Relaxed structures: Co3Sr on amorphous ZrO2

The learned potential PET-MAD made the oxide and the electrode by melting and quenching. DFT then relaxed the atoms toward forces of 0.1 eV/Å.

A periodic stack of oxide and electrode (Co41O84Sr13Zr42), relaxed in r2SCAN:
180
Lattice="10.5 0 0 0 10.5 0 0 0 24.3804" pbc="T T T"
Zr 3.043 3.042 0.134
Zr 1.135 6.483 0.32
Zr 9.301 9.801 0.659
Zr 10.021 2.841 0.849
Zr 6.704 1.521 0.865
O 8.161 8.002 0.942
O 5.147 3.204 1.117
O 4.837 8.675 1.059
O 3.337 1.069 1.175
O 0.502 4.677 1.207
O 0.282 8.198 1.205
O 7.91 3.284 1.34
O 0.066 0.818 1.385
O 4.87 6.173 1.64
Zr 6.628 4.876 1.7
O 7.631 10.334 1.705
O 2.51 3.223 2.103
O 2.518 9.257 2.214
O 2.097 6.503 2.266
Zr 1.744 0.602 2.495
Zr 3.84 7.705 2.688
Zr 7.184 8.443 2.714
O 5.847 1.338 2.828
O 7.572 6.274 2.826
O 10.387 2.977 3.05
Zr 4.324 2.826 3.08
Zr 1.244 4.593 3.235
Zr 0.787 8.034 3.264
O 5.882 4.188 3.494
O 9.177 8.503 3.476
O 0.046 6.19 3.832
O 5.382 8.278 3.843
O 0.658 10.088 3.874
O 2.943 1.343 3.964
O 8.655 1.104 4.123
O 3.18 4.464 4.183
O 2.685 7.798 4.507
Zr 6.706 1.074 4.671
Zr 8.578 6.651 4.657
Zr 9.601 2.76 5.001
O 8.531 4.505 5.026
O 4.99 2.393 5.083
Zr 9.451 9.916 5.16
O 0.888 3.819 5.306
Zr 6.404 4.255 5.441
O 6.731 6.266 5.691
O 0.333 8.257 5.681
Zr 6.368 8.446 5.708
Zr 3.623 0.928 5.77
O 5.421 10.423 5.949
O 7.457 2.485 6.069
Zr 2.835 4.215 6.127
O 8.4 8.329 6.165
O 10.022 1.109 6.339
Zr 2.056 7.97 6.412
O 4.805 4.478 6.658
O 2.757 9.865 6.812
O 2.781 2.299 6.923
O 2.411 5.988 7.096
O 5.946 8.126 7.668
Sr 1.117 0.926 8.25
Sr 4.961 6.079 8.379
Sr 7.924 2.32 8.594
Sr 8.238 7.904 8.664
Sr 4.701 9.853 8.675
Sr 1.485 5.597 9.52
Co 1.381 8.842 10.134
Co 9.624 9.8 10.643
Co 7.214 0.165 10.754
Co 2.739 2.095 10.945
Co 6.615 4.979 10.938
Co 3.498 7.981 10.909
Co 4.599 3.641 11
Co 4.963 1.234 11.137
Co 6.1 7.347 11.073
Co 0.486 2.822 11.27
Co 10.313 7.593 11.322
Co 6.83 2.596 11.376
Co 4.32 5.902 11.411
Co 0.922 0.439 11.477
Co 9.036 1.398 11.538
Co 8.793 3.887 11.454
Co 3.115 10.273 11.472
Co 5.382 9.439 11.633
Co 8.434 6.263 11.73
Co 7.901 8.716 11.82
Co 0.224 5.192 12.131
Co 2.45 3.997 12.266
Co 1.701 8.623 12.481
Co 2.26 6.378 12.563
Co 6.392 0.983 13.046
Co 9.998 9.223 13.024
Co 4.377 2.59 13.083
Co 6.381 6.471 13.13
Co 6.593 3.95 13.239
Co 2.15 1.7 13.271
Co 4.208 7.904 13.255
Co 4.526 4.955 13.405
Co 4.298 0.017 13.458
Co 10.38 0.981 13.481
Co 8.401 2.465 13.52
Co 0.119 3.347 13.526
Co 8.798 5.06 13.701
Co 0.14 6.923 13.678
Co 6.396 8.959 13.727
Co 8.348 7.569 13.847
Co 8.232 10.475 13.838
Sr 2.229 4.919 15.332
Sr 1.808 9.554 15.293
Sr 5.98 2.099 15.904
Sr 6.599 5.625 15.977
Sr 10.064 2.036 16.451
Sr 8.974 9.078 16.525
Sr 5.105 9.075 16.573
O 0.475 10.441 17.047
O 1.918 5.951 17.586
O 6.134 3.865 17.659
O 5.159 6.796 17.678
O 5.333 0.683 17.805
O 7.981 1.931 17.848
O 10.253 3.789 18.141
O 8.27 5.833 18.114
O 10.453 7.977 18.11
O 2.799 8.838 18.108
O 7.041 8.954 18.056
O 3.118 2.758 18.202
Zr 10.44 6.037 18.165
Zr 3.385 7 18.742
Zr 7.954 3.761 18.866
Zr 0.883 9.727 18.871
Zr 7.003 0.554 18.995
Zr 3.435 0.911 19.119
Zr 6.808 7.166 19.053
Zr 4.808 3.618 19.221
O 9.135 10.321 19.236
Zr 1.497 3.575 19.337
O 3.22 4.935 19.648
O 6.509 2.446 19.947
O 6.465 5.14 19.952
O 0.305 5.519 20.03
O 5.127 7.833 19.967
O 5.117 0.145 20.36
O 2.221 10.267 20.592
O 8.887 3.53 20.721
O 2.782 7.196 20.676
O 7.614 8.217 20.695
O 0.306 8.657 20.802
Zr 9.117 9.629 21.115
O 7.369 0.4 21.401
O 4.664 3.758 21.44
Zr 5.758 8.99 21.442
O 1.477 3.662 21.464
O 10.142 0.913 21.734
Zr 2.967 5.343 21.711
Zr 5.242 1.734 21.751
Zr 1.685 1.463 21.878
O 8.192 5.87 21.876
Zr 6.379 4.842 22.022
Zr 10.082 5.068 21.973
Zr 1.998 8.581 21.997
Zr 8.573 2.111 22.211
O 4.814 6.174 22.19
O 4.022 9.156 22.411
O 1.284 6.318 22.501
O 6.711 2.927 22.77
O 3.512 1.747 22.896
O 6.278 8.101 23.208
O 9.135 9.027 23.155
O 9.538 3.56 23.264
O 1.809 10.161 23.303
Zr 8.128 7.238 23.514
O 5.566 0.59 23.821
O 3.131 4.967 23.85
O 9.804 6.175 23.815
O 1.228 2.461 23.992
O 2.793 7.709 24.031
O 6.624 5.641 24.091
Zr 4.759 6.959 24.124
O 8.57 1.236 24.164
Zr 3.695 10.046 24.297

A periodic stack of oxide and electrode (Co41O84Sr13Zr42), relaxed in r2SCAN:
180
Lattice="10.5 0 0 0 10.5 0 0 0 24.1563" pbc="T T T"
Zr 6.968 5.933 0.038
Zr 7.181 1.33 0.317
O 5.908 10.056 0.265
Zr 1.906 3.764 0.363
O 2.877 1.877 0.624
Zr 9.336 3.677 0.833
Zr 9.38 9.279 0.8
O 0.445 5.171 0.886
O 3.28 7.106 1.065
O 0.379 7.66 1.222
O 5.448 1.671 1.613
O 8.423 5.419 1.605
Zr 2.097 8.791 1.674
O 0.565 10.186 1.725
O 5.88 5.6 1.829
O 8.546 0.47 1.878
O 7.713 2.923 1.959
O 3.258 4.066 2.016
O 0.184 2.866 2.214
O 8.621 8.155 2.431
O 3.437 10.354 2.433
Zr 3.728 2.119 2.519
Zr 3.85 5.938 2.743
Zr 10.011 6.381 2.681
Zr 10.236 1.028 3.062
Zr 6.927 1.257 3.249
Zr 7.191 4.657 3.242
O 1.436 5.612 3.399
O 2.622 8.083 3.576
O 5.191 7.457 3.819
O 6.286 9.791 3.751
O 2.083 2.226 3.896
Zr 7.294 7.922 3.929
O 9.319 4.744 3.957
Zr 4.273 9.415 3.994
O 4.886 1.54 4.21
O 5.128 4.543 4.187
Zr 0.695 3.718 4.343
O 8.68 0.656 4.419
O 7.261 2.933 4.537
O 10.193 7.343 4.539
O 0.774 10.468 4.565
O 7.212 6.047 5.001
Zr 1.731 6.741 5.179
O 8.145 8.65 5.534
Zr 4.939 6.209 5.649
Zr 2.292 1.223 5.706
Zr 5.427 2.963 5.71
Zr 10.067 9.311 5.677
O 3.51 10.053 5.709
Zr 8.975 2.073 5.931
O 0.639 5.145 5.941
Zr 9.06 5.633 6.04
O 0.548 2.386 6.189
O 3.527 2.594 6.472
O 3.13 6.367 6.653
O 5.423 7.885 6.688
O 0.933 8.252 6.677
O 6.676 1.829 6.8
O 8.647 3.87 6.873
Sr 6.748 9.954 6.915
O 9.346 0.226 7.038
O 5.435 4.621 7.034
O 8.68 6.641 7.638
Sr 3.212 8.613 7.742
Sr 3.088 4.413 8.163
Sr 6.478 6.673 8.604
Sr 0.377 1.08 8.805
Sr 7.001 3.216 8.758
Sr 10.007 7.877 9.088
Co 2.059 7.756 10.504
Co 3.088 9.826 10.783
Co 4.268 1.301 10.949
Co 4.314 7.675 11
Sr 6.991 9.912 11.121
Co 4.92 5.122 11.184
Co 1.917 1.399 11.347
Co 3.218 3.423 11.251
Sr 0.052 4.292 11.254
Co 5.748 2.965 11.536
Co 2.683 5.826 11.528
Co 0.829 9.64 11.529
Co 7.418 4.747 11.629
Co 6.405 6.795 11.621
Co 8.04 2.376 11.882
Co 8.707 6.859 11.92
Co 10.021 1 12.064
Co 0.515 7.335 12.141
Co 2.726 8.238 12.754
Co 4.334 10.122 12.799
Co 9.414 9.119 12.959
Co 3.525 1.949 13.082
Co 5.347 8.07 13.182
Co 2.062 0.062 13.346
Co 5.853 1.402 13.321
Co 4.082 6.169 13.311
Co 1.161 2.324 13.437
Co 2.493 4.217 13.427
Co 4.824 3.854 13.56
Co 8.655 5.076 13.59
Co 8.163 0.751 13.708
Co 7.124 3.33 13.755
Co 6.318 5.697 13.814
Co 7.605 7.644 13.783
Co 9.458 2.719 13.916
Co 1.78 6.416 14.094
Co 9.924 6.91 14.181
Co 0.803 8.77 14.222
Co 0.333 4.581 14.345
Co 6.459 9.767 14.272
Co 10.381 0.415 14.477
Co 8.566 9.326 15.158
Co 3.552 5.101 15.351
Sr 3.657 8.514 15.448
Sr 1.763 2.455 16.432
Sr 7.886 1.995 16.61
Sr 8.118 6.124 16.606
O 8.558 9.13 17.066
O 4.615 9.805 17.122
Zr 0.055 9.819 17.151
O 3.488 4.503 17.322
O 0.846 4.592 17.291
O 1.641 8.362 17.443
Zr 2.158 6.215 17.51
Zr 6.514 9.341 17.719
O 6.137 3.067 17.931
O 1.678 0.417 17.992
O 8.63 3.938 18.021
O 9.607 0.916 18.135
O 3.774 7.284 18.384
O 9.631 6.53 18.452
O 6.91 7.461 18.503
Zr 3.13 9.504 18.51
O 6.998 0.466 18.702
Zr 4.377 3.358 18.761
Zr 10.319 4.676 18.947
O 3.839 1.239 19.228
Zr 7.255 3.757 19.524
O 1.565 5.901 19.498
O 5.629 5.06 19.601
O 5.074 9.216 19.559
Zr 8.757 0.587 19.903
Zr 5.219 7.054 19.866
O 9.442 9.128 19.946
Zr 8.589 7.218 20.03
Zr 2.032 1.547 20.406
O 2.301 9.659 20.449
O 5.751 2.562 20.508
O 3.34 3.695 20.54
O 8.666 5.08 20.475
O 8.521 2.493 20.584
O 0.715 3.559 20.613
Zr 5.251 0.432 20.692
O 0.196 0.692 20.979
O 6.877 7.54 21.172
O 7.12 10.397 21.247
Zr 2.1 5.285 21.338
Zr 0.53 9.134 21.337
O 3.939 6.621 21.375
O 10.099 7.211 21.399
O 3.484 1.345 21.905
Zr 9.601 3.628 22.006
Zr 4.792 3.407 22.156
O 4.775 9.481 22.241
O 1.844 6.951 22.696
Zr 6.84 8.977 22.815
O 6.085 4.656 22.942
O 3.109 4.327 23.048
O 5.615 1.804 23.093
Zr 3.729 7.695 23.172
O 0.107 9.012 23.239
O 8.921 5.108 23.299
Zr 10.399 6.663 23.4
O 8.356 2.643 23.498
O 0.343 2.955 23.547
O 8.267 10.274 23.578
O 5.66 7.374 23.694
O 8.291 7.636 23.842
Zr 4.162 0.485 23.852
O 2.868 9.393 24.017

A periodic stack of oxide and electrode (Co41O84Sr13Zr42), relaxed in r2SCAN:
180
Lattice="10.5 0 0 0 10.5 0 0 0 24.0419" pbc="T T T"
O 2.527 1.563 0.001
Zr 4.142 0.045 0.147
Zr 0.922 5.673 0.102
Zr 7.185 1.79 0.403
O 9.06 3.153 0.403
Zr 3.528 3.447 0.489
Zr 7.317 9.328 0.508
O 1.1 7.662 0.705
O 0.624 0.217 1.052
O 8.555 0.438 1.135
O 5.197 4.244 1.171
O 7.663 5.767 1.206
O 2.457 5.015 1.309
Zr 5.56 6.189 1.386
O 9.078 8.514 1.643
O 3.124 9.644 1.698
O 5.795 0.093 1.785
O 3.987 7.403 1.887
O 0.811 2.763 1.958
O 10.305 5.32 1.963
O 6.541 8.025 2.043
O 7.168 2.614 2.27
Zr 2.31 1.032 2.368
Zr 9.215 3.312 2.537
O 3.345 2.91 2.639
Zr 1.978 7.962 2.564
Zr 8.877 6.695 2.667
Zr 9.733 10.177 2.687
Zr 4.894 8.983 2.946
Zr 5.281 1.892 3.072
Zr 1.831 4.264 3.261
O 1.237 9.874 3.401
O 5.526 5.875 3.462
O 9.579 1.556 3.575
O 8.3 4.751 3.613
O 2.104 6.224 3.624
O 0.022 7.663 3.632
O 4.005 0.325 3.815
O 3.299 8.367 4.3
O 0.065 3.883 4.387
O 8.793 9.585 4.383
O 6.72 1.156 4.573
O 1.963 1.683 4.56
O 8.279 6.909 4.754
O 5.952 8.614 4.808
O 4.886 2.837 4.863
Zr 6.213 6.464 5.09
O 2.702 4.436 5.216
Zr 2.399 10.069 5.215
Zr 0.066 1.924 5.45
Zr 8.989 4.858 5.517
Zr 2.824 6.511 5.55
Zr 9.992 8.22 5.593
Zr 7.225 9.963 5.575
O 0.35 10.468 6.033
Zr 6.505 2.608 6.111
O 6.979 4.776 6.123
Zr 3.184 2.635 6.191
O 8.794 2.824 6.204
O 1.575 8.186 6.168
O 4.623 6.477 6.36
O 9.971 6.254 6.608
O 3.25 0.508 6.769
O 8.495 8.917 6.846
O 1.215 2.766 6.899
O 6.873 0.825 7.124
O 4.866 2.867 7.39
Sr 8.975 1.032 8.494
Sr 0.71 4.688 8.489
Sr 4.992 5.038 8.631
Sr 1.807 9.284 8.575
Sr 8.404 7.347 8.669
Sr 5.019 0.713 8.792
Co 8.017 3.694 10.24
Co 2.524 6.651 10.548
Co 2.193 2.691 10.569
Co 0.295 7.174 10.605
Co 9.908 9.383 10.669
Co 7.151 5.808 10.903
Co 6.26 8.104 10.998
Co 3.892 8.556 11.04
Co 7.673 9.923 11.012
Co 6.809 1.783 11.071
Co 0.78 0.778 11.223
Co 10.417 3.087 11.242
Co 9.441 5.293 11.248
Co 3.054 0.334 11.329
Co 4.82 6.329 11.387
Co 9.028 1.26 11.513
Co 4.386 2.228 11.495
Co 5.848 4.051 11.683
Co 1.195 5.015 11.737
Co 3.402 4.477 11.761
Co 8.67 7.576 11.876
Co 1.487 8.884 11.871
Co 5.417 10.369 11.909
Co 8.132 3.355 12.479
Co 2.133 2.521 12.833
Co 2.755 6.985 12.799
Co 0.243 7.004 12.933
Co 9.84 9.675 12.933
Co 6.79 6.466 13.143
Co 7.133 8.832 13.086
Co 7.725 0.474 13.316
Co 6.082 2.017 13.275
Co 4.988 7.971 13.27
Co 3.329 9.479 13.289
Co 1.497 0.277 13.409
Co 8.8 5.462 13.502
Co 3.885 1.171 13.676
Co 4.267 3.45 13.725
Co 4.605 5.699 13.664
Co 6.644 4.265 13.954
Co 5.467 10.073 14.341
Sr 9.915 2.211 14.407
Sr 1.667 4.872 14.854
Sr 2.102 8.206 15.599
Sr 8.662 8.401 15.552
Sr 6.618 1.929 16.105
Sr 2.709 1.581 16.392
Sr 5.976 5.981 16.559
O 1.537 6.104 16.977
O 6.755 8.56 17.142
O 0.005 8.538 17.351
O 2.741 9.825 17.388
O 4.107 7.448 17.481
Zr 4.894 9.445 17.505
O 4.842 1.227 17.734
O 3.944 4.294 17.797
O 6.702 3.617 17.958
Zr 10.388 6.549 18.169
O 0.718 1.209 18.338
Zr 3.004 6.02 18.412
O 9.571 4.653 18.458
Zr 1.15 9.738 18.537
Zr 4.939 2.925 18.839
Zr 7.512 8.205 19.025
Zr 0.244 3.041 19.138
O 6.488 6.341 19.234
O 1.688 7.555 19.343
Zr 7.734 4.586 19.39
O 5.668 9.348 19.355
O 1.51 4.678 19.468
O 9.278 7.209 19.758
O 8.536 9.945 19.88
O 8.88 2.715 20.019
O 3.711 5.759 20.38
O 1.977 9.938 20.375
O 6.37 1.258 20.516
O 3.63 2.565 20.455
O 5.878 4.007 20.453
O 1.106 2.59 20.961
Zr 8.402 0.977 21.057
Zr 5.606 6.253 21.204
O 7.02 7.958 21.212
Zr 2.386 4.313 21.347
Zr 2.33 7.956 21.302
O 7.825 5.439 21.387
O 4.389 8.031 21.383
Zr 5.758 9.683 21.436
Zr 2.148 0.934 21.74
Zr 8.97 7.251 21.758
Zr 5.314 2.462 21.857
O 0.335 8.125 21.877
O 4.249 0.51 22.003
O 1.965 6.138 22.341
O 10.294 0.611 22.464
O 4.021 3.987 22.595
O 7.272 0.245 22.66
O 7.162 3.01 22.673
O 2.243 9.578 22.917
O 9.604 5.8 23.162
O 6.011 5.978 23.212
O 8.768 8.652 23.199
O 1.378 3.781 23.288
Zr 7.799 4.816 23.426
O 5.506 9.107 23.548
Zr 0.224 9.26 23.59
O 5.153 1.911 23.925
Zr 0.36 2.048 23.982

A periodic stack of oxide and electrode (Co41O84Sr13Zr42), relaxed in r2SCAN:
180
Lattice="10.5 0 0 0 10.5 0 0 0 24.5813" pbc="T T T"
O 5.463 3.918 0.011
Zr 6.78 8.653 0.019
Zr 2.963 9.397 0.015
Zr 6.35 1.863 0.143
O 1.842 5.797 0.131
Zr 7.183 5.267 0.226
O 7.492 0.11 0.377
O 8.005 2.979 0.459
Zr 3.895 5.675 0.454
O 7.983 7.169 0.921
O 3.451 7.75 1.143
O 9.967 1.376 1.172
O 0.036 3.837 1.284
O 2.324 0.228 1.372
O 9.881 9.207 1.392
O 5.174 1.495 1.712
O 3.075 4.098 1.658
O 5.875 8.909 1.901
O 5.329 5.963 1.952
O 0.032 6.696 1.954
O 7.723 4.651 2.197
Zr 1.276 5.055 2.338
Zr 9.005 3.015 2.436
Zr 0.709 0.387 2.559
Zr 3.615 2.456 2.769
Zr 4.528 7.762 2.961
Zr 6.293 0.083 3.114
Zr 9.427 8.063 3.059
O 1.925 1.716 3.63
O 7.376 1.84 3.644
Zr 6.387 5.271 3.604
O 2.618 6.37 3.587
O 9.909 1.66 3.74
O 4.892 3.759 3.837
O 10.236 4.284 3.762
O 0.47 9.317 3.829
O 8.07 9.574 3.782
O 7.85 6.89 3.906
O 3.257 9.008 3.929
O 4.655 1.121 4.133
O 5.16 6.584 4.618
O 10.378 7.092 4.78
Zr 1.827 7.871 4.871
O 7.456 4.269 5
Zr 8.623 0.787 5.218
Zr 0.719 2.939 5.166
Zr 3.451 4.917 5.207
Zr 9.062 5.572 5.318
Zr 5.938 2.422 5.366
Zr 7.12 8.359 5.46
Zr 4.341 10.07 5.505
O 10.454 1.316 6.19
O 2.266 3.593 6.328
O 2.465 6.391 6.271
O 5.014 3.997 6.437
O 10.102 4.307 6.431
O 2.494 9.146 6.385
O 8.47 9.603 6.431
O 7.566 1.96 6.485
O 7.913 6.658 6.543
O 4.824 1.156 6.735
O 5.527 8.815 6.659
Sr 0.225 9.763 7.544
Sr 7.081 4.728 7.942
Sr 3.855 7.607 7.871
Sr 6.792 0.142 8.109
Sr 3.718 2.749 8.122
Sr 1.032 5.287 8.137
Co 10.043 7.166 10.23
Co 4.187 5.987 10.271
Co 9.127 9.661 10.522
Sr 0.097 2.245 10.583
Co 5.044 3.82 10.582
Co 0.788 8.985 10.643
Sr 3.436 10.06 10.73
Co 7.883 1.1 10.824
Co 2.159 7.029 10.817
Co 7.296 3.383 10.94
Co 8.804 5.151 10.934
Co 6.528 5.677 10.949
Co 7.885 7.678 10.938
Co 5.643 1.58 11.006
Co 5.504 7.762 11.025
Co 2.599 4.562 11.097
Co 6.613 9.747 11.26
Co 3.38 2.486 11.574
Co 0.486 5.575 11.644
Co 4.64 5.332 12.474
Co 9.843 8.33 12.508
Co 3.824 7.549 12.604
Co 0.814 10.285 12.599
Co 8.974 0.158 12.658
Co 8.577 6.476 12.834
Co 8.12 2.439 12.929
Co 5.661 2.904 12.941
Co 1.318 3.688 12.922
Co 1.577 7.967 12.993
Co 7.143 4.663 13.109
Co 6.697 0.616 13.219
Co 4.377 0.993 13.214
Co 9.546 4.244 13.217
Co 7.635 8.785 13.243
Co 6.23 6.903 13.278
Co 5.284 9.218 13.276
Co 2.494 5.681 13.374
Co 2.142 1.501 13.492
Co 10.33 1.912 13.512
Co 2.956 9.694 13.629
Co 3.522 3.464 13.796
Co 0.238 6.198 13.872
Co 5.271 4.724 14.543
Sr 10.37 9.54 15.286
Sr 4.006 7.54 15.739
Sr 8.146 5.786 15.773
Sr 1.305 3.752 15.93
Sr 4.995 1.525 16.109
O 7.147 1.838 17.397
O 0.025 9.626 17.765
O 0.13 2.73 17.924
O 4.909 6.942 18.022
O 5.18 10.255 18.033
O 7.3 5.358 18.088
O 2.552 1.067 18.194
O 4.823 3.149 18.183
O 2.525 8.023 18.318
O 10.474 6.161 18.489
Zr 7.134 0.22 18.618
Zr 6.805 3.357 18.668
O 2.323 4.558 18.696
Zr 0.426 0.928 18.861
Zr 0.487 8.088 18.946
Zr 3.538 9.904 19.142
Zr 3.353 6.3 19.167
Zr 6.62 6.853 19.159
O 7.597 8.632 19.161
Zr 3.263 2.717 19.311
Zr 0.118 4.295 19.288
O 9.06 0.713 19.601
O 8.663 3.824 19.91
O 1.551 9.77 20.045
O 1.22 2.233 20.315
O 3.853 1.038 20.492
O 5.014 6.156 20.458
O 6.159 3.192 20.643
O 6.63 0.087 20.651
O 2.173 6.891 20.738
O 10.088 8.418 20.749
O 4.316 8.892 20.781
O 7.727 6.748 20.969
Zr 7.891 1.832 21.099
O 3.305 3.649 21.156
O 0.233 4.902 21.187
Zr 8.153 8.984 21.286
Zr 8.674 5.101 21.809
Zr 1.51 8.626 21.897
Zr 4.944 0.118 22.082
O 8.745 0.189 22.217
Zr 2.144 1.877 22.208
Zr 4.865 7.257 22.192
Zr 5.098 3.641 22.33
O 8.927 3.11 22.387
O 6.321 8.758 22.45
Zr 1.783 5.43 22.555
O 2.72 10.305 22.574
O 6.381 1.688 22.712
O 6.83 4.862 22.704
O 0.45 6.927 22.74
O 3.913 5.364 22.931
O 3.116 7.795 23.026
O 4.017 1.989 23.063
O 1.41 3.545 23.195
O 0.545 1.197 23.292
O 8.694 8.51 23.487
O 9.112 5.421 23.867
O 0.867 9.053 23.911
Zr 10.063 2.869 24.056
O 5.684 6.845 24.119
O 4.868 9.951 24.09
Zr 9.591 10.426 24.151
Zr 10.067 7.288 24.569

A periodic stack of oxide and electrode (Co41O84Sr13Zr42), relaxed in r2SCAN:
180
Lattice="10.5 0 0 0 10.5 0 0 0 24.4893" pbc="T T T"
Zr 2.362 2.213 0.073
Zr 7.618 2.907 0.199
Zr 9.928 9.952 0.169
Zr 10.034 5.253 0.393
O 6.308 9.781 0.736
O 3.671 0.785 0.77
O 0.9 3.684 0.842
O 0.903 0.764 1.001
O 8.813 1.259 0.954
O 1.256 6.255 1.027
O 6.154 1.731 1.216
O 3.632 3.591 1.153
O 6.157 4.288 1.212
O 3.875 6.125 1.293
O 3.262 8.71 1.354
O 8.811 3.901 1.636
O 6.319 7.147 1.665
O 8.873 9.245 1.91
O 9.409 6.366 2.074
Zr 7.336 0.229 2.244
Zr 2.304 4.819 2.182
Zr 2.525 0.058 2.32
Zr 10.492 2.294 2.275
Zr 7.497 5.579 2.299
Zr 5.236 3.041 2.68
Zr 4.55 7.708 2.672
O 6.132 9.402 3.342
O 3.812 1.434 3.362
Zr 9.638 7.919 3.363
O 0.827 9.111 3.426
O 0.911 3.846 3.56
O 2.821 6.582 3.586
O 1.207 1.153 3.672
O 9.102 1.205 3.656
O 6.395 1.658 3.743
O 3.701 4.03 3.739
O 6.45 4.405 3.736
O 3.485 9.339 3.889
O 7.878 6.719 4.07
O 5.214 7.082 4.532
Zr 4.951 0.22 4.777
Zr 2.47 2.475 4.808
O 8.867 3.897 4.789
O 0.307 6.828 4.835
Zr 2.084 8.14 4.92
O 8.93 9.068 4.943
Zr 10.453 0.229 5.099
Zr 7.853 2.105 5.216
Zr 3.814 5.561 5.221
Zr 6.825 8.503 5.177
Zr 0.068 4.836 5.344
Zr 7.231 5.261 5.578
O 6.769 0.134 5.754
O 2.196 4.293 5.913
O 3.998 1.683 5.974
O 1.269 1.52 6.161
O 1.013 9.311 6.201
O 9.162 1.131 6.43
O 2.902 6.946 6.391
O 5.281 5.161 6.485
O 7.119 3.249 6.723
O 7.253 7.084 6.666
Sr 9.643 7.77 7.008
Sr 2.809 0.016 7.63
Sr 4.849 3.22 7.887
Sr 5.072 7.305 7.943
Sr 7.25 0.42 8.165
Sr 0.128 2.152 8.224
Sr 1.8 5.557 8.529
Sr 8.212 4.634 8.624
Co 2.717 2.599 10.214
Co 3.243 8.221 10.324
Co 4.915 1.344 10.365
Co 4.065 5.541 10.402
Co 2.982 0.082 10.633
Co 5.255 9.56 10.567
Sr 7.863 7.652 10.898
Sr 0.205 9.179 10.885
Co 6.845 2.633 10.992
Co 6.272 5.109 11.047
Co 7.239 0.256 11.11
Co 1.047 1.381 11.118
Co 9.119 1.783 11.117
Co 0.387 3.537 11.196
Co 0.054 5.789 11.194
Co 4.653 3.454 11.294
Co 8.631 4.237 11.357
Co 4.973 7.346 11.494
Co 2.5 4.378 11.735
Co 2.206 6.737 11.718
Co 3.332 1.656 12.466
Co 3.726 9.408 12.478
Co 5.536 0.666 12.612
Co 4.633 5.294 12.854
Co 1.673 0.11 13.071
Co 7.041 4.254 13.127
Co 6.144 8.911 13.136
Co 8.115 10.102 13.116
Co 9.937 1.02 13.153
Co 7.557 1.901 13.184
Co 8.887 5.718 13.163
Co 0.231 7.12 13.164
Co 1.24 2.475 13.338
Co 9.432 3.33 13.337
Co 6.583 6.588 13.29
Co 0.752 4.802 13.371
Co 5.257 2.838 13.481
Co 4.372 7.574 13.782
Co 2.099 8.37 13.752
Co 3.119 3.679 13.895
Co 2.654 6.013 13.914
Co 8.451 7.917 13.866
Co 10.37 9.301 13.921
Sr 3.775 0.182 15.399
Sr 5.533 5.447 15.818
Sr 0.629 6.618 16.028
O 2.023 10.488 17.608
O 6.833 6.671 17.71
O 2.579 6.934 18.012
O 4.748 9.439 18.035
O 4.641 4.72 18.204
O 10.217 6.074 18.159
O 1.503 3.704 18.275
O 6.961 0.166 18.444
O 9.914 2.124 18.548
O 7.913 3.897 18.468
Zr 6.6 8.437 18.631
Zr 2.819 8.836 18.579
Zr 1.412 1.567 18.672
Zr 9.838 4.313 19.026
Zr 2.785 5.064 18.96
Zr 6.359 5.205 19.047
Zr 7.991 1.732 19.157
O 3.359 1.609 19.411
O 8.481 8.363 19.51
Zr 5.114 0.434 19.589
O 6.052 2.324 19.649
O 5.369 7.095 19.806
Zr 10.263 7.356 19.796
O 1.192 8.84 19.813
O 1.426 6.039 20.325
O 9.013 5.712 20.443
O 3.649 9.419 20.422
O 6.27 9.386 20.564
O 8.751 0.57 20.71
O 1.173 1.054 20.67
O 0.21 3.626 20.744
O 3.09 4.042 20.788
O 8.176 2.923 21.045
O 6.368 4.865 21.004
Zr 2.97 2.001 21.468
Zr 8.284 9.256 21.502
O 4.898 1.154 21.582
Zr 4.84 8.037 21.575
O 10.087 8.371 21.635
Zr 6.2 2.841 21.682
Zr 9.917 2.127 21.908
Zr 1.437 9.545 21.946
Zr 1.461 4.874 21.976
O 7.224 7.364 22.112
Zr 8.049 5.499 22.264
O 2.827 8.018 22.412
O 1.427 2.87 22.754
O 10.34 0.346 22.865
O 2.657 0.497 22.878
O 10.323 5.696 22.915
O 5.472 9.283 23.025
O 6.915 1.566 23.189
O 4.221 2.877 23.238
O 6.599 4.193 23.276
O 9.188 3.418 23.443
O 2.797 5.398 23.436
O 5.071 6.787 23.484
O 8.323 9.182 23.593
Zr 5.228 0.567 23.914
O 0.971 8.744 24.088
Zr 4.688 4.83 24.171
Zr 6.755 7.949 24.23
O 8.075 6.121 24.352
Zr 2.581 7.39 24.404
